Relaxed structures from a DFT study of RuCpEt(CO)2 adsorbed on α-cristobalite SiO2(101) with 2.4 OSiMe3 and 2.4 OH per nm²

They can include metastable forms and reference structures, such as a clean host or a free molecule. Learned potentials proposed many of the starting structures, and made any amorphous part.

A slab (C21H58O66RuSi36), relaxed in r2SCAN+rVV10 with the first 40 atoms held:
182
Lattice="12.8567 0 0 -2.0524 12.6918 0 0 0 33" pbc="T T F"
H 7.08 2.814 5
H 3.353 5.987 5
H -0.375 9.16 5
H 8.755 12.333 5
H 1.73 0.184 5.474
H 10.859 3.357 5.474
H 7.132 6.53 5.474
H 3.405 9.703 5.474
O 5.86 1.102 6.332
O 2.133 4.275 6.332
O 11.262 7.448 6.332
O 7.535 10.621 6.332
Si 6.589 2.542 6.355
Si 2.862 5.715 6.355
Si -0.866 8.888 6.355
Si 8.264 12.061 6.355
Si 2.254 0.294 6.843
O 9.267 0.518 6.773
Si 11.383 3.467 6.843
O 5.539 3.691 6.773
Si 7.656 6.64 6.843
O 1.812 6.864 6.773
Si 3.929 9.813 6.843
O 10.941 10.037 6.773
O 0 2.816 6.898
O 9.129 5.989 6.898
O 5.402 9.162 6.898
O 1.675 12.335 6.898
Si 5.232 0.017 7.345
O 2.383 1.84 7.29
Si 1.505 3.19 7.345
O 11.512 5.013 7.29
Si 10.634 6.363 7.345
O 7.785 8.186 7.29
Si 6.907 9.536 7.345
O 4.058 11.358 7.29
O 7.806 2.577 7.414
O 4.078 5.75 7.414
O 0.351 8.923 7.414
O 9.48 12.096 7.414
Si 9.104 1.722 7.833
Si 5.378 4.891 7.849
Si 1.648 8.07 7.837
O 10.41 2.671 7.867
O 6.681 5.845 7.865
O 2.957 9.015 7.865
Si 10.778 11.235 7.853
O -0.774 12.191 7.865
O 5.28 0.636 8.837
O 10.665 6.989 8.834
O 6.946 10.151 8.843
O 1.51 3.804 8.852
O 8.886 1.11 9.304
O 5.198 4.286 9.335
O 1.418 7.491 9.32
O 10.586 10.643 9.343
O 5.918 8.194 10.246
O 2.119 11.39 10.21
Si 4.835 0.169 10.315
O 0.472 1.893 10.298
O 9.614 5.071 10.257
Si 10.251 6.558 10.335
Si 6.523 9.689 10.332
Si 1.119 3.371 10.362
O 3.642 6.953 10.622
O 11.097 0.552 10.669
Si 9.596 1.132 10.747
O 7.387 3.771 10.761
Si 5.871 4.317 10.807
Si 2.145 7.527 10.758
O -0.11 10.088 10.778
Si -1.614 10.674 10.823
O 3.726 1.188 10.894
O 9.159 7.59 10.915
O 5.382 10.68 10.912
O 0.027 4.369 11.024
O 6.105 0.198 11.31
Si 12.554 0.877 11.295
O 9.679 2.638 11.338
O 2.424 3.416 11.313
Si 8.891 4.055 11.286
O 11.557 6.607 11.281
Si 5.105 7.223 11.257
O 7.776 9.768 11.339
Si 1.39 10.417 11.287
O 5.878 5.819 11.403
O 2.209 9.025 11.374
O -1.526 12.189 11.394
O 8.718 0.197 11.716
O 1.308 6.58 11.748
Si 3.644 2.496 11.84
O 5.012 3.35 11.771
O 10.35 9.776 11.816
Si 5.309 12.014 11.823
Si -0.071 5.747 11.872
Si 9.008 8.874 11.891
O 8.934 4.742 12.748
O 5.011 7.854 12.748
O 12.462 1.474 12.802
H 4.633 8.733 12.849
O 1.433 11.075 12.771
H 12.08 2.35 12.919
H 1.063 11.956 12.886
O 3.396 1.998 13.35
H 0.026 8.57 13.322
O -0.285 5.465 13.446
O 8.743 8.421 13.397
O 5.143 11.617 13.376
H 7.722 2.032 13.509
H 9.137 4.202 13.517
H 6.046 1.646 13.883
H 11.236 8.263 13.865
H 7.905 12.661 14.085
H 4.003 4.957 14.164
C -0.575 8.23 14.168
C 7.064 1.618 14.277
H 2.396 6.865 14.298
H 1.002 3.694 14.427
H 7.225 5.937 14.488
H 6.327 9.789 14.461
H 5.343 3.933 14.668
Si -0.03 6.538 14.708
Si 5.515 12.565 14.698
Si 3.238 2.686 14.857
C 4.311 4.209 14.898
Si 8.168 8.168 14.922
H -0.433 8.959 14.97
C 7.354 12.482 15.011
H 0.879 2.068 15.095
H 7.111 2.276 15.147
H 5.708 8.272 15.098
C 1.433 3.008 15.158
O 9.837 3.293 15.171
H 8.85 5.784 15.162
C 7.922 6.351 15.22
C 1.772 6.627 15.162
C 6.519 8.996 15.182
H 7.664 11.513 15.405
H 2.14 5.703 15.604
H 9.718 0.559 15.722
H 3.493 11.729 15.829
H 4.303 4.688 15.88
H 1.912 7.427 15.896
H 9.635 9.922 15.878
H 3.327 0.485 15.99
H 10.779 5.916 15.955
H 4.9 1.288 16.05
C 3.825 1.45 16.115
H 10.338 8.327 16.143
C 9.401 8.883 16.126
C 4.533 11.88 16.125
H 1.276 3.432 16.154
C 11.851 5.891 16.152
H 7.495 6.215 16.219
H 6.487 9.429 16.185
C 9.533 3.216 16.285
H -0.731 4.856 16.372
H 4.927 10.916 16.448
H 6.931 3.913 16.704
H -0.822 6.488 17.049
H 4.537 12.557 16.984
H 3.604 1.809 17.124
H 8.986 8.86 17.137
H 6.661 2.339 17.439
C 7.04 3.347 17.629
H 8.9 0.055 17.863
H 11.389 1.09 17.993
Ru 9.131 3.061 18.075
C 9.257 4.896 18.287
C 9.234 0.82 18.546
H 5.185 4.043 18.495
O 9.341 6.029 18.469
C 10.559 1.359 18.628
C 6.254 4.02 18.739
H 6.572 5.053 18.892
C 8.457 1.436 19.56
H 7.409 1.257 19.744
C 10.586 2.307 19.677
H 6.356 3.505 19.698
H 11.44 2.887 19.989
C 9.273 2.364 20.252
H 8.969 2.986 21.079

A slab (C21H58O66RuSi36), relaxed in r2SCAN+rVV10 with the first 40 atoms held:
182
Lattice="12.8567 0 0 -2.0524 12.6918 0 0 0 33" pbc="T T F"
H 7.08 2.814 5
H 3.353 5.987 5
H -0.375 9.16 5
H 8.755 12.333 5
H 1.73 0.184 5.474
H 10.859 3.357 5.474
H 7.132 6.53 5.474
H 3.405 9.703 5.474
O 5.86 1.102 6.332
O 2.133 4.275 6.332
O 11.262 7.448 6.332
O 7.535 10.621 6.332
Si 6.589 2.542 6.355
Si 2.862 5.715 6.355
Si -0.866 8.888 6.355
Si 8.264 12.061 6.355
Si 2.254 0.294 6.843
O 9.267 0.518 6.773
Si 11.383 3.467 6.843
O 5.539 3.691 6.773
Si 7.656 6.64 6.843
O 1.812 6.864 6.773
Si 3.929 9.813 6.843
O 10.941 10.037 6.773
O 0 2.816 6.898
O 9.129 5.989 6.898
O 5.402 9.162 6.898
O 1.675 12.335 6.898
Si 5.232 0.017 7.345
O 2.383 1.84 7.29
Si 1.505 3.19 7.345
O 11.512 5.013 7.29
Si 10.634 6.363 7.345
O 7.785 8.186 7.29
Si 6.907 9.536 7.345
O 4.058 11.358 7.29
O 7.806 2.577 7.414
O 4.078 5.75 7.414
O 0.351 8.923 7.414
O 9.48 12.096 7.414
Si 9.104 1.721 7.84
Si 5.376 4.892 7.844
Si 1.649 8.071 7.833
O 10.411 2.671 7.866
O 6.682 5.843 7.866
O 2.958 9.015 7.865
Si 10.777 11.235 7.854
O -0.774 12.19 7.865
O 5.287 0.638 8.835
O 10.686 6.985 8.835
O 6.967 10.149 8.843
O 1.495 3.783 8.864
O 8.891 1.127 9.32
O 5.163 4.298 9.328
O 1.419 7.49 9.314
O 10.584 10.641 9.345
O 5.919 8.188 10.218
O 2.097 11.398 10.188
Si 4.829 0.169 10.308
O 9.653 5.041 10.253
Si 10.273 6.534 10.327
Si 6.527 9.681 10.323
O 0.472 1.891 10.361
Si 1.12 3.37 10.387
O 3.648 6.951 10.615
O 11.078 0.584 10.716
O 7.379 3.784 10.674
Si 2.153 7.535 10.746
Si 9.572 1.149 10.781
Si 5.865 4.32 10.783
O -0.117 10.087 10.789
Si -1.624 10.666 10.829
O 3.727 1.197 10.881
O 9.15 7.547 10.893
O 5.386 10.678 10.885
O 0.041 4.379 11.053
Si 5.111 7.225 11.24
O 6.089 0.179 11.314
Si 12.54 0.876 11.347
O 2.438 3.424 11.322
Si 8.856 4.064 11.272
O 11.555 6.603 11.302
Si 1.389 10.424 11.277
O 9.627 2.649 11.393
O 5.894 5.822 11.394
O 2.219 9.037 11.352
O 7.767 9.729 11.352
O -1.554 12.175 11.412
O 8.695 0.193 11.733
O 1.316 6.595 11.737
Si 3.659 2.499 11.837
O 5.03 3.352 11.762
O 10.34 9.744 11.808
Si 5.296 11.995 11.822
Si -0.056 5.76 11.896
Si 9.008 8.831 11.873
O 5.03 7.866 12.727
O 8.816 4.693 12.765
H 4.664 8.75 12.833
O 1.451 11.084 12.758
O 12.466 1.429 12.869
H 8.462 5.581 12.874
H 1.097 11.972 12.877
H 11.952 2.217 13.073
H 0.094 8.623 13.212
O 3.441 1.992 13.348
O 8.749 8.288 13.356
O 5.118 11.544 13.356
O -0.238 5.539 13.482
H 7.904 1.977 13.764
H 6.179 1.624 13.911
H 11.345 8.337 13.865
H 2.539 6.908 14.091
C -0.45 8.321 14.109
H 7.869 12.095 14.123
H 4.182 4.928 14.171
C 7.148 1.515 14.404
H 1.14 3.804 14.353
H 6.368 9.62 14.623
H 5.474 3.851 14.701
Si 0.13 6.651 14.683
Si 5.497 12.416 14.731
Si 3.308 2.694 14.851
C 4.448 4.167 14.909
H -0.263 9.088 14.866
H 0.917 2.202 15.034
O 10.824 3.108 14.976
H 7.547 5.814 15.049
C 1.963 6.733 15.001
H 5.885 7.974 15.011
Si 8.345 8.155 14.957
C 1.518 3.112 15.107
H 9.309 5.843 15.05
C 7.327 12.23 15.064
C 6.609 8.755 15.243
H 7.123 2.087 15.335
C 8.421 6.353 15.426
H 9.777 0.436 15.539
H 2.339 5.826 15.473
H 9.776 10.116 15.454
H 2.164 7.566 15.682
H 7.551 11.379 15.71
H 3.408 11.653 15.793
H 4.435 4.644 15.892
H 3.272 0.492 15.989
C 9.555 9.17 15.955
H 4.882 1.211 16.072
C 3.816 1.431 16.119
C 10.831 2.832 16.095
H 1.342 3.56 16.09
H 10.499 8.648 16.108
C 4.458 11.679 16.088
C -0.709 6.106 16.247
H 11.063 6.062 16.159
H 6.484 9.04 16.291
H 4.77 10.654 16.292
H -0.362 5.115 16.549
H 8.415 6.256 16.516
H 9.781 12.366 16.772
H 9.137 9.396 16.94
H 4.535 12.249 17.018
H 3.602 1.802 17.126
H -0.472 6.798 17.06
H 8.306 2.873 17.194
H 8.57 1.139 17.295
H 0.889 1.484 17.361
C 11.893 0.263 17.674
C 8.742 2.086 17.811
Ru 10.885 2.318 17.874
C 0.054 1.221 17.989
C 10.532 4.041 18.438
C 10.992 0.21 18.765
O 10.29 5.101 18.819
H 8.055 12.286 18.819
H 7 1.924 19.087
C 8.083 2.075 19.18
C -0.239 1.761 19.262
C 11.422 1.141 19.749
H 8.232 3.017 19.712
H 8.465 1.276 19.818
H 0.337 2.513 19.779
H 10.955 1.324 20.704

A slab (C21H58O66RuSi36), relaxed in r2SCAN+rVV10 with the first 40 atoms held:
182
Lattice="12.8567 0 0 -2.0524 12.6918 0 0 0 33" pbc="T T F"
H 7.08 2.814 5
H 3.353 5.987 5
H -0.375 9.16 5
H 8.755 12.333 5
H 1.73 0.184 5.474
H 10.859 3.357 5.474
H 7.132 6.53 5.474
H 3.405 9.703 5.474
O 5.86 1.102 6.332
O 2.133 4.275 6.332
O 11.262 7.448 6.332
O 7.535 10.621 6.332
Si 6.589 2.542 6.355
Si 2.862 5.715 6.355
Si -0.866 8.888 6.355
Si 8.264 12.061 6.355
Si 2.254 0.294 6.843
O 9.267 0.518 6.773
Si 11.383 3.467 6.843
O 5.539 3.691 6.773
Si 7.656 6.64 6.843
O 1.812 6.864 6.773
Si 3.929 9.813 6.843
O 10.941 10.037 6.773
O 0 2.816 6.898
O 9.129 5.989 6.898
O 5.402 9.162 6.898
O 1.675 12.335 6.898
Si 5.232 0.017 7.345
O 2.383 1.84 7.29
Si 1.505 3.19 7.345
O 11.512 5.013 7.29
Si 10.634 6.363 7.345
O 7.785 8.186 7.29
Si 6.907 9.536 7.345
O 4.058 11.358 7.29
O 7.806 2.577 7.414
O 4.078 5.75 7.414
O 0.351 8.923 7.414
O 9.48 12.096 7.414
Si 9.104 1.723 7.835
Si 5.377 4.893 7.844
Si 1.648 8.067 7.837
O 10.41 2.672 7.866
O 6.681 5.846 7.865
O 2.956 9.015 7.866
Si 10.78 11.235 7.857
O -0.775 12.193 7.865
O 5.266 0.638 8.835
O 10.674 7.006 8.827
O 6.93 10.162 8.841
O 1.521 3.799 8.852
O 8.889 1.126 9.313
O 5.19 4.295 9.33
O 1.428 7.456 9.311
O 10.615 10.638 9.351
O 9.658 5.059 10.228
O 5.883 8.224 10.242
Si 4.847 0.192 10.33
O 0.525 1.888 10.336
Si 10.276 6.551 10.322
Si 6.511 9.71 10.334
O 2.135 11.41 10.252
Si 1.151 3.376 10.369
O 11.121 0.588 10.634
O 3.654 6.893 10.626
Si 9.619 1.158 10.748
O 7.407 3.778 10.701
Si 2.166 7.503 10.743
Si 5.893 4.326 10.784
O -0.088 10.098 10.835
Si -1.601 10.665 10.841
O 3.751 1.22 10.915
O 9.157 7.546 10.927
O 0.053 4.381 11.007
O 5.407 10.713 10.959
Si 5.112 7.214 11.245
O 6.147 0.249 11.283
Si 12.565 0.881 11.307
O 9.698 2.664 11.344
O 2.457 3.452 11.314
Si 8.898 4.064 11.256
O 11.574 6.613 11.274
O 2.272 9.016 11.299
O 7.789 9.755 11.312
Si 1.431 10.4 11.31
O 5.944 5.836 11.377
O -1.548 12.175 11.425
O 8.762 0.223 11.733
O 5.045 3.38 11.77
O 1.315 6.601 11.766
O 10.355 9.74 11.811
Si 5.334 12.071 11.841
Si 3.672 2.529 11.856
Si -0.054 5.749 11.87
Si 9.005 8.854 11.874
O 5.023 7.832 12.744
O 12.428 1.477 12.811
O 8.914 4.676 12.759
H 4.612 8.696 12.848
O 1.552 10.968 12.816
H 12.047 2.356 12.906
H 8.455 5.509 12.908
H 0.905 11.579 13.18
O 3.432 2.082 13.381
O -0.291 5.431 13.427
O 8.696 8.37 13.37
H -0.07 8.501 13.447
O 5.138 11.729 13.398
H 7.68 2.128 13.525
H 11.091 8.197 13.822
H 5.974 1.846 13.874
H 3.668 5.161 13.867
C -0.755 8.144 14.222
C 6.982 1.758 14.28
H 0.879 3.613 14.347
H 6.788 6.099 14.297
H 6.356 9.945 14.312
H 5.137 4.336 14.391
H 9.835 0.349 14.467
Si 7.404 0.003 14.742
C 4.093 4.53 14.652
H 2.162 6.944 14.714
Si 3.211 2.897 14.814
Si -0.258 6.437 14.764
Si 8.01 8.161 14.863
O -0.212 11.866 14.888
H 8.346 5.661 15.035
H 0.945 2.012 15.084
H 7.066 2.427 15.141
C 1.38 3.015 15.108
C 7.522 6.375 15.06
H 5.585 8.556 15.068
H -0.687 8.847 15.055
C 6.474 9.188 15.087
C 7.141 12.69 15.279
C 1.457 6.584 15.467
H 4.082 5.105 15.58
H 10.438 5.565 15.592
H 7.502 11.712 15.599
H 3.199 11.955 15.645
H 1.842 5.651 15.874
C 11.453 5.633 15.988
H 7.02 6.258 16.026
H 9.583 9.708 15.981
C -0.447 11.734 16.01
C 4.221 11.974 16.029
H 9.308 0.693 16.117
H 1.163 3.466 16.08
H 10.147 8.048 16.146
C 9.258 8.676 16.142
H 6.504 9.698 16.052
C 3.949 1.931 16.22
H 5.035 1.876 16.172
H 11.793 4.614 16.19
H 3.56 0.913 16.262
H 1.431 7.319 16.277
H 4.508 10.945 16.255
H 11.697 0.525 16.663
H 11.421 6.175 16.935
H 4.221 12.542 16.962
H 8.808 8.619 17.138
H 3.683 2.421 17.162
C 12.153 0.312 17.618
H 1.758 11.268 17.632
H 0.856 1.914 17.801
O -0.582 8.64 17.809
C -0.732 9.783 17.782
Ru -0.946 11.618 17.781
C 0.375 1.043 18.215
H 8.979 11.212 18.315
C 1.118 11.698 18.403
H 3.402 0.072 18.452
C 9.752 11.945 18.486
C 0.672 0.43 19.46
C 10.615 12.009 19.63
H 1.222 9.943 19.688
C 1.386 11.022 19.737
H 2.426 11.177 20.047
H 1.452 0.734 20.141
H 10.596 11.345 20.479
H 0.749 11.409 20.536

A slab (C21H58O66RuSi36), relaxed in r2SCAN+rVV10 with the first 40 atoms held:
182
Lattice="12.8567 0 0 -2.0524 12.6918 0 0 0 33" pbc="T T F"
H 7.08 2.814 5
H 3.353 5.987 5
H -0.375 9.16 5
H 8.755 12.333 5
H 1.73 0.184 5.474
H 10.859 3.357 5.474
H 7.132 6.53 5.474
H 3.405 9.703 5.474
O 5.86 1.102 6.332
O 2.133 4.275 6.332
O 11.262 7.448 6.332
O 7.535 10.621 6.332
Si 6.589 2.542 6.355
Si 2.862 5.715 6.355
Si -0.866 8.888 6.355
Si 8.264 12.061 6.355
Si 2.254 0.294 6.843
O 9.267 0.518 6.773
Si 11.383 3.467 6.843
O 5.539 3.691 6.773
Si 7.656 6.64 6.843
O 1.812 6.864 6.773
Si 3.929 9.813 6.843
O 10.941 10.037 6.773
O 0 2.816 6.898
O 9.129 5.989 6.898
O 5.402 9.162 6.898
O 1.675 12.335 6.898
Si 5.232 0.017 7.345
O 2.383 1.84 7.29
Si 1.505 3.19 7.345
O 11.512 5.013 7.29
Si 10.634 6.363 7.345
O 7.785 8.186 7.29
Si 6.907 9.536 7.345
O 4.058 11.358 7.29
O 7.806 2.577 7.414
O 4.078 5.75 7.414
O 0.351 8.923 7.414
O 9.48 12.096 7.414
Si 9.104 1.721 7.841
Si 5.376 4.892 7.844
Si 1.649 8.071 7.834
O 10.41 2.671 7.866
O 6.682 5.842 7.866
O 2.958 9.015 7.864
Si 10.777 11.235 7.854
O -0.774 12.19 7.865
O 5.281 0.643 8.833
O 10.681 6.984 8.835
O 6.972 10.149 8.842
O 1.495 3.785 8.863
O 8.892 1.126 9.322
O 5.162 4.3 9.328
O 1.421 7.49 9.315
O 10.583 10.642 9.344
O 5.924 8.184 10.215
O 2.094 11.399 10.185
Si 4.824 0.171 10.305
O 9.658 5.042 10.264
Si 10.274 6.537 10.331
Si 6.527 9.679 10.32
O 0.467 1.896 10.359
Si 1.119 3.373 10.386
O 3.65 6.957 10.616
O 11.077 0.583 10.721
O 7.38 3.788 10.672
Si 2.154 7.538 10.748
Si 9.569 1.146 10.785
Si 5.864 4.321 10.783
O -0.119 10.087 10.789
Si -1.624 10.67 10.828
O 3.722 1.195 10.885
O 9.152 7.55 10.9
O 5.381 10.676 10.872
O 0.042 4.384 11.054
Si 5.114 7.227 11.24
O 6.09 0.183 11.303
Si 12.54 0.879 11.348
O 2.438 3.425 11.32
Si 8.854 4.063 11.278
O 11.561 6.611 11.298
Si 1.387 10.426 11.275
O 9.621 2.645 11.398
O 5.891 5.821 11.398
O 2.218 9.04 11.352
O 7.763 9.731 11.354
O -1.551 12.179 11.408
O 8.693 0.184 11.733
O 1.32 6.598 11.74
Si 3.658 2.5 11.838
O 5.03 3.349 11.76
O 10.336 9.752 11.807
Si 5.289 11.99 11.811
Si -0.055 5.765 11.896
Si 9.007 8.836 11.876
O 5.039 7.872 12.726
O 8.81 4.686 12.772
H 4.684 8.761 12.831
O 1.449 11.089 12.756
O 12.471 1.431 12.87
H 8.45 5.571 12.885
H 1.088 11.974 12.874
H 11.958 2.22 13.074
H 0.084 8.625 13.208
O 3.437 1.997 13.35
O 5.095 11.531 13.341
O 8.751 8.304 13.363
O -0.242 5.545 13.481
H 7.851 1.96 13.728
H 6.128 1.599 13.892
H 11.333 8.346 13.861
H 2.523 6.933 14.11
C -0.462 8.329 14.105
H 4.164 4.943 14.151
H 7.803 11.848 14.157
C 7.102 1.5 14.379
H 1.125 3.8 14.35
H 6.386 9.669 14.612
H 5.462 3.872 14.677
Si 0.114 6.658 14.685
Si 5.461 12.406 14.716
Si 3.304 2.708 14.849
C 4.438 4.187 14.891
H -0.273 9.097 14.859
H 0.918 2.202 15.046
O 10.842 3.123 14.955
H 7.496 5.85 15.023
C 1.944 6.743 15.015
H 5.87 8.039 15.02
Si 8.335 8.175 14.961
C 1.512 3.117 15.108
H 9.259 5.845 15.064
C 7.295 12.22 15.051
C 6.61 8.808 15.242
H 9.795 0.491 15.3
H 7.082 2.08 15.304
C 8.373 6.37 15.422
H 2.321 5.831 15.477
H 9.754 10.132 15.492
H 2.138 7.568 15.708
H 3.363 11.664 15.772
H 4.431 4.669 15.873
H 7.503 11.526 15.869
H 3.276 0.52 16.014
C 9.552 9.169 15.969
H 4.885 1.244 16.088
C 3.819 1.462 16.131
C 10.817 2.846 16.073
H 1.338 3.572 16.087
H 11.036 6.057 16.141
H 10.505 8.655 16.093
C 4.414 11.669 16.066
C -0.738 6.114 16.242
H 6.493 9.109 16.286
H 4.709 10.635 16.253
H 8.34 6.268 16.511
H -0.383 5.13 16.556
H 9.775 12.395 16.749
H 9.147 9.363 16.966
H 4.502 12.224 17.003
H 3.603 1.847 17.132
H 8.262 2.86 17.099
H -0.52 6.815 17.053
H 8.548 1.129 17.18
H 0.848 1.524 17.41
C 11.857 0.282 17.66
C 8.688 2.069 17.717
Ru 10.824 2.325 17.85
C -0.001 1.246 18.013
C 10.437 4.042 18.411
C 10.926 0.209 18.723
H 7.994 12.276 18.747
O 10.174 5.1 18.783
H 6.91 1.862 18.933
C 7.987 2.028 19.063
C 12.522 1.771 19.282
H 8.104 2.965 19.613
C 11.318 1.135 19.729
H 8.361 1.226 19.703
H 0.218 2.523 19.822
H 10.822 1.305 20.671

A slab (C21H58O66RuSi36), relaxed in r2SCAN+rVV10 with the first 40 atoms held:
182
Lattice="12.8567 0 0 -2.0524 12.6918 0 0 0 33" pbc="T T F"
H 7.08 2.814 5
H 3.353 5.987 5
H -0.375 9.16 5
H 8.755 12.333 5
H 1.73 0.184 5.474
H 10.859 3.357 5.474
H 7.132 6.53 5.474
H 3.405 9.703 5.474
O 5.86 1.102 6.332
O 2.133 4.275 6.332
O 11.262 7.448 6.332
O 7.535 10.621 6.332
Si 6.589 2.542 6.355
Si 2.862 5.715 6.355
Si -0.866 8.888 6.355
Si 8.264 12.061 6.355
Si 2.254 0.294 6.843
O 9.267 0.518 6.773
Si 11.383 3.467 6.843
O 5.539 3.691 6.773
Si 7.656 6.64 6.843
O 1.812 6.864 6.773
Si 3.929 9.813 6.843
O 10.941 10.037 6.773
O 0 2.816 6.898
O 9.129 5.989 6.898
O 5.402 9.162 6.898
O 1.675 12.335 6.898
Si 5.232 0.017 7.345
O 2.383 1.84 7.29
Si 1.505 3.19 7.345
O 11.512 5.013 7.29
Si 10.634 6.363 7.345
O 7.785 8.186 7.29
Si 6.907 9.536 7.345
O 4.058 11.358 7.29
O 7.806 2.577 7.414
O 4.078 5.75 7.414
O 0.351 8.923 7.414
O 9.48 12.096 7.414
Si 9.103 1.72 7.839
Si 5.376 4.891 7.847
Si 1.648 8.07 7.836
O 10.41 2.67 7.867
O 6.682 5.843 7.866
O 2.958 9.015 7.865
Si 10.777 11.235 7.854
O -0.774 12.189 7.865
O 5.285 0.635 8.837
O 10.666 6.992 8.832
O 6.981 10.145 8.842
O 1.503 3.804 8.855
O 8.881 1.117 9.315
O 5.172 4.295 9.331
O 1.418 7.494 9.319
O 10.578 10.648 9.346
O 5.89 8.215 10.231
O 2.085 11.405 10.197
Si 4.813 0.179 10.31
O 0.429 1.904 10.281
O 9.598 5.075 10.255
Si 10.242 6.559 10.327
Si 6.519 9.7 10.322
Si 1.095 3.376 10.364
O 3.631 6.957 10.641
O 11.058 0.557 10.716
O 7.358 3.773 10.737
Si 9.563 1.155 10.775
Si 5.846 4.326 10.801
Si 2.135 7.539 10.76
O -0.134 10.098 10.798
Si -1.638 10.684 10.832
O 5.39 10.732 10.841
O 3.709 1.214 10.868
O 9.138 7.586 10.902
O 0.011 4.381 11.033
O 6.063 0.201 11.33
Si 12.53 0.894 11.299
O 9.655 2.666 11.348
O 2.387 3.407 11.332
Si 8.852 4.067 11.283
O 11.533 6.613 11.288
Si 5.099 7.238 11.254
Si 1.372 10.433 11.284
O 5.887 5.835 11.39
O 2.196 9.043 11.366
O 7.741 9.75 11.373
O -1.558 12.2 11.401
O 1.288 6.596 11.742
O 8.663 0.245 11.754
Si 3.624 2.5 11.845
O 4.98 3.379 11.775
O 10.317 9.782 11.819
Si 5.282 12.019 11.812
Si -0.087 5.762 11.883
Si 8.99 8.86 11.896
O 5.031 7.864 12.746
O 12.475 1.522 12.795
O 8.88 4.651 12.793
O 1.429 11.106 12.761
H 12.157 2.426 12.887
H 4.706 8.762 12.868
H 1.05 11.985 12.873
H 8.493 5.514 12.969
O 3.407 1.971 13.347
H 0.073 8.6 13.264
O 5.09 11.493 13.319
O 8.749 8.332 13.384
O -0.297 5.512 13.46
H 9.888 0.453 13.942
H 11.293 8.336 13.858
H 5.866 1.556 13.951
H 7.62 1.712 14.041
C -0.51 8.291 14.134
H 2.443 6.863 14.193
H 1.095 3.814 14.274
H 4.118 4.868 14.289
H 8.338 11.536 14.415
H 6.386 9.722 14.47
C 6.74 1.318 14.559
Si 0.023 6.601 14.701
H 5.387 3.78 14.85
H 7.26 5.898 14.774
Si 4.875 12.187 14.805
C 8.276 12.572 14.767
H 0.804 2.195 14.906
Si 3.199 2.632 14.869
H -0.334 9.035 14.915
H 11.325 0.264 14.957
C 1.412 3.093 15.027
C 4.354 4.088 15.018
Si 8.238 8.162 14.958
H 8.988 5.757 15.132
C 1.843 6.668 15.085
H 5.78 8.174 15.059
H 2.63 11.226 15.075
C 6.561 8.923 15.191
C 8.09 6.342 15.332
H 6.662 1.841 15.513
H 2.207 5.752 15.548
C 3.56 11.213 15.646
H 11.221 2.744 15.729
H 3.899 10.175 15.708
O 6.229 11.968 15.73
H 2.023 7.487 15.787
H 9.659 10.019 15.79
H 3.033 0.393 15.893
H 1.197 3.51 16.014
H 4.297 4.538 16.013
H 10.877 5.961 16.03
C 7.364 12.65 15.957
C 3.551 1.324 16.14
H 10.43 8.464 16.108
C 9.473 8.983 16.083
C -0.904 6.02 16.201
H 6.472 9.357 16.188
H 4.608 1.1 16.269
H 7.847 6.224 16.392
H -0.564 5.031 16.513
H 3.371 11.57 16.658
C 11.234 2.462 16.772
H -0.094 0.826 16.859
H -0.737 6.704 17.037
H 3.17 1.66 17.108
H 9.072 9.002 17.1
C 12.04 1.45 17.363
Ru 9.799 0.86 17.574
H 9.74 3.856 17.669
C 10.443 3.048 17.798
C 8.024 0.894 17.954
H 7.109 10.979 18.103
O 6.883 0.913 18.17
H 8.813 11.275 18.428
C 7.804 11.666 18.591
C 11.751 1.428 18.756
C 10.785 2.419 19.035
H 12.187 0.751 19.474
H 10.362 2.644 20.001
C 7.492 11.753 20.076
H 6.467 12.086 20.253
H 7.607 10.776 20.562
H 8.151 12.451 20.597
